Relaxed structures from a DFT study of the aqueous cleavage of the Si-N bond of Si(NH2)2F-NHSiH3 (a cluster model of silicon nitride) by acid hydrolysis with H3O⁺; 1 further explicit water

They can include metastable forms and fragments. Learned potentials proposed many of the starting structures.

The reactants' complex (1 F, 13 H, 3 N, 2 O and 2 Si atoms, charge +1, singlet), relaxed in B3LYP-D4 in a continuum of water:
21
pbc="F F F"
N -0.311 0.42 -1.781
Si 0.859 1.042 -0.737
N 1.934 -0.377 -0.358
F 1.933 2.054 -1.377
N 0.223 1.734 0.653
Si -1.26 1.448 1.54
O -1.708 -1.877 -0.528
O 0.448 -2.158 1.13
H -0.011 -0.113 -2.599
H -1.107 1.011 -2.025
H 2.777 -0.103 0.165
H 2.266 -0.877 -1.195
H 0.85 2.402 1.111
H -1.089 0.4 2.577
H -1.643 2.719 2.196
H -2.3 1.016 0.581
H -1.786 -2.589 -1.181
H -1.311 -1.124 -1.017
H 1.418 -1.088 0.242
H -0.392 -2.14 0.605
H 0.213 -1.797 1.999

The products' complex (1 F, 13 H, 3 N, 2 O and 2 Si atoms, charge +1, singlet), relaxed in B3LYP-D4 in a continuum of water:
21
pbc="F F F"
N 1.069 -1.446 -0.097
Si 1.418 0.439 -0.375
N 1.901 2.277 -0.763
F 2.304 0.006 -1.683
N -2.301 -0.844 -0.391
Si -2.921 -0.863 1.246
O 2.178 0.444 1.09
O -0.148 0.833 -0.591
H 0.569 -1.878 -0.881
H 0.514 -1.629 0.746
H 1.489 2.943 -0.1
H 2.914 2.444 -0.759
H 1.566 2.556 -1.692
H -1.844 -1.392 2.117
H -3.242 0.536 1.613
H -4.137 -1.699 1.427
H -2.015 -1.757 -0.756
H -2.928 -0.425 -1.084
H 2.574 1.26 1.429
H 1.942 -1.974 0.016
H -0.902 0.171 -0.511

An intermediate (1 F, 13 H, 3 N, 2 O and 2 Si atoms, charge +1, singlet), relaxed in B3LYP-D4 in a continuum of water:
21
pbc="F F F"
N 2.096 -0.269 0.613
Si 0.307 0.453 0.317
N -1.388 1.407 0.086
F 0.764 1.704 1.281
N -0.481 -0.897 1.026
Si 0.041 -2.441 1.633
O 0.693 0.577 -1.274
O -1.169 1.393 -3.066
H 2.293 -1.135 0.098
H 2.336 -0.435 1.597
H -2.041 0.937 -0.55
H -1.883 1.54 0.975
H -1.238 2.346 -0.299
H 0.793 -3.204 0.603
H 0.942 -2.292 2.805
H -1.172 -3.192 2.027
H -1.243 0.778 -3.813
H -0.964 2.25 -3.473
H 0.024 0.891 -1.931
H 2.786 0.41 0.271
H -1.498 -0.818 1.076

An intermediate (1 F, 13 H, 3 N, 2 O and 2 Si atoms, charge +1, singlet), relaxed in B3LYP-D4 in a continuum of water:
21
pbc="F F F"
N -0.782 1.781 0.023
Si 0.564 0.753 -0.112
N 1.253 1.76 -1.624
F 1.923 1.16 0.718
N 0.649 -0.747 -0.943
Si 0.589 -2.375 -0.346
O 0.048 -0.18 1.465
O -2.386 -0.79 1.972
H -1.509 1.662 0.722
H -1.023 2.486 -0.667
H 2.168 1.41 -1.929
H 1.389 2.75 -1.39
H 0.815 -0.697 -1.948
H 1.619 -2.644 0.689
H 0.847 -3.258 -1.511
H -0.733 -2.736 0.228
H 0.484 0.073 2.295
H 0.641 1.737 -2.448
H -0.931 -0.404 1.667
H -3.016 -0.131 1.635
H -2.61 -1.613 1.506

An intermediate (1 F, 13 H, 3 N, 2 O and 2 Si atoms, charge +1, singlet), relaxed in B3LYP-D4 in a continuum of water:
21
pbc="F F F"
N 0.453 -1.8 -1.112
Si 0.687 -0.133 -0.126
N 1.934 -0.814 0.803
F 1.051 0.579 -1.563
N 0.934 1.622 0.718
Si -0.342 2.868 0.375
O -2.645 -2.016 -0.343
O -0.903 -0.037 0.283
H 1.316 -2.095 -1.582
H 0.156 -2.585 -0.522
H 2.238 -1.78 0.722
H 2.442 -0.317 1.529
H 0.99 1.492 1.737
H -0.8 2.704 -1.015
H 0.303 4.188 0.556
H -1.42 2.676 1.36
H -3.363 -1.709 -0.919
H -3.095 -2.362 0.445
H -0.256 -1.71 -1.848
H 1.86 1.985 0.455
H -1.541 -0.757 0.048

An intermediate (1 F, 13 H, 3 N, 2 O and 2 Si atoms, charge +1, singlet), relaxed in B3LYP-D4 in a continuum of water:
21
pbc="F F F"
N 1.901 -0.769 0.178
Si 0.101 -0.212 -0.386
N 0.55 -1.013 -2.116
F -0.42 -1.749 0.129
N -0.229 0.413 1.46
Si -1.793 1.286 1.721
O 0.805 1.286 -0.811
O -1.467 0.25 -0.906
H 2.032 -1.782 0.098
H 2.629 -0.323 -0.39
H -0.174 -0.777 -2.801
H 1.435 -0.673 -2.508
H 0.604 -2.037 -2.092
H -1.774 1.718 3.14
H -2.904 0.343 1.51
H -1.828 2.469 0.845
H -0.182 -0.384 2.108
H 0.539 1.034 1.746
H 0.174 1.912 -1.193
H 2.128 -0.536 1.15
H -2.126 -0.457 -0.884
